Relaxed surfaces of HfPb2O4 (P42/mbc)

Miller indices refer to the conventional cell with roughly a = 8.8 Å, c = 6.5 Å. A slab's termination, or an adsorbate's site, needn't be the most stable one. Unless it was free, the lattice is the bulk crystal's, which may come from another functional.

A (110) slab (8 Hf, 32 O and 16 Pb atoms), relaxed in r2SCAN:
56
Lattice="6.3827 0 0 0 12.5813 0 0 0 27.4054" pbc="T T F"
Pb 3.191 8.026 8.132
Pb 0 10.846 8.132
O 1.596 9.436 8.635
O 4.787 9.436 8.635
O 3.191 2.869 9.104
O 0 3.422 9.104
Pb 3.191 0.101 9.357
Pb 0 6.19 9.357
Hf 1.596 3.145 10.275
Hf 4.787 3.145 10.275
O 1.6 1.052 10.515
O 4.783 1.052 10.515
O 1.592 5.239 10.515
O 4.791 5.239 10.515
O 3.191 8.065 10.455
O 0 10.807 10.455
O 0 8.095 10.834
Hf 1.596 9.436 10.787
Hf 4.787 9.436 10.787
O 3.191 10.777 10.834
Pb 0 0.357 11.829
O 0 2.877 11.789
O 3.191 3.414 11.789
Pb 3.191 5.934 11.829
O 1.596 9.436 12.818
O 4.787 9.436 12.818
Pb 3.191 1.986 13.513
Pb 0 4.304 13.513
Pb 0 8.277 13.892
Pb 3.191 10.595 13.892
O 1.596 3.145 14.587
O 4.787 3.145 14.587
Pb 3.191 6.647 15.576
O 3.191 9.168 15.617
O 0 9.704 15.617
Pb 0 12.224 15.576
O 3.191 1.804 16.571
Hf 1.596 3.145 16.618
Hf 4.787 3.145 16.618
O 0 4.486 16.571
O 1.592 7.342 16.891
O 4.791 7.342 16.891
O 1.6 11.53 16.891
O 4.783 11.53 16.891
O 0 1.774 16.95
O 3.191 4.516 16.95
Hf 1.596 9.436 17.13
Hf 4.787 9.436 17.13
Pb 0 6.392 18.048
Pb 3.191 12.48 18.048
O 0 9.159 18.301
O 3.191 9.713 18.301
O 1.596 3.145 18.771
O 4.787 3.145 18.771
Pb 0 1.735 19.273
Pb 3.191 4.555 19.273

A (100) slab (8 Hf, 32 O and 16 Pb atoms), relaxed in r2SCAN:
56
Lattice="6.3827 0 0 0 8.8963 0 0 0 34.3458" pbc="T T F"
Pb 3.191 3.76 7.69
O 1.604 3.026 8.998
O 4.779 3.026 8.998
O 3.191 5.237 9.416
Pb 0 1.654 9.526
O 0 5.551 9.853
Hf 1.595 4.532 10.523
Hf 4.787 4.532 10.523
O 0 3.212 11.256
O 3.191 3.578 11.602
Pb 0 7.372 11.823
Pb 3.191 1.324 11.897
O 1.588 5.845 12.103
O 4.795 5.845 12.103
O 1.597 1.402 13.429
O 4.785 1.402 13.429
Pb 0 2.918 13.61
Pb 3.191 5.701 13.61
O 3.191 7.983 13.903
O 0 7.779 14.125
Hf 1.597 8.853 14.939
Hf 4.786 8.853 14.939
O 0 1.072 15.762
O 3.191 0.821 16.011
Pb 0 5.868 16.292
Pb 3.191 3.088 16.392
O 1.589 7.4 16.434
O 4.793 7.4 16.434
O 1.589 2.952 17.911
O 4.793 2.952 17.911
Pb 3.191 7.536 17.954
Pb 0 1.42 18.054
O 3.191 5.269 18.335
O 0 5.52 18.584
Hf 1.597 4.405 19.407
Hf 4.786 4.405 19.407
O 0 3.331 20.22
O 3.191 3.535 20.443
Pb 3.191 1.253 20.736
Pb 0 7.366 20.736
O 1.597 5.85 20.917
O 4.785 5.85 20.917
O 1.588 1.396 22.243
O 4.795 1.396 22.243
Pb 3.191 5.772 22.449
Pb 0 2.924 22.523
O 3.191 8.027 22.744
O 0 7.661 23.09
Hf 1.595 0.084 23.822
Hf 4.787 0.084 23.822
O 0 1.102 24.493
Pb 0 6.102 24.82
O 3.191 0.788 24.93
O 1.604 7.474 25.348
O 4.779 7.474 25.348
Pb 3.191 8.208 26.656
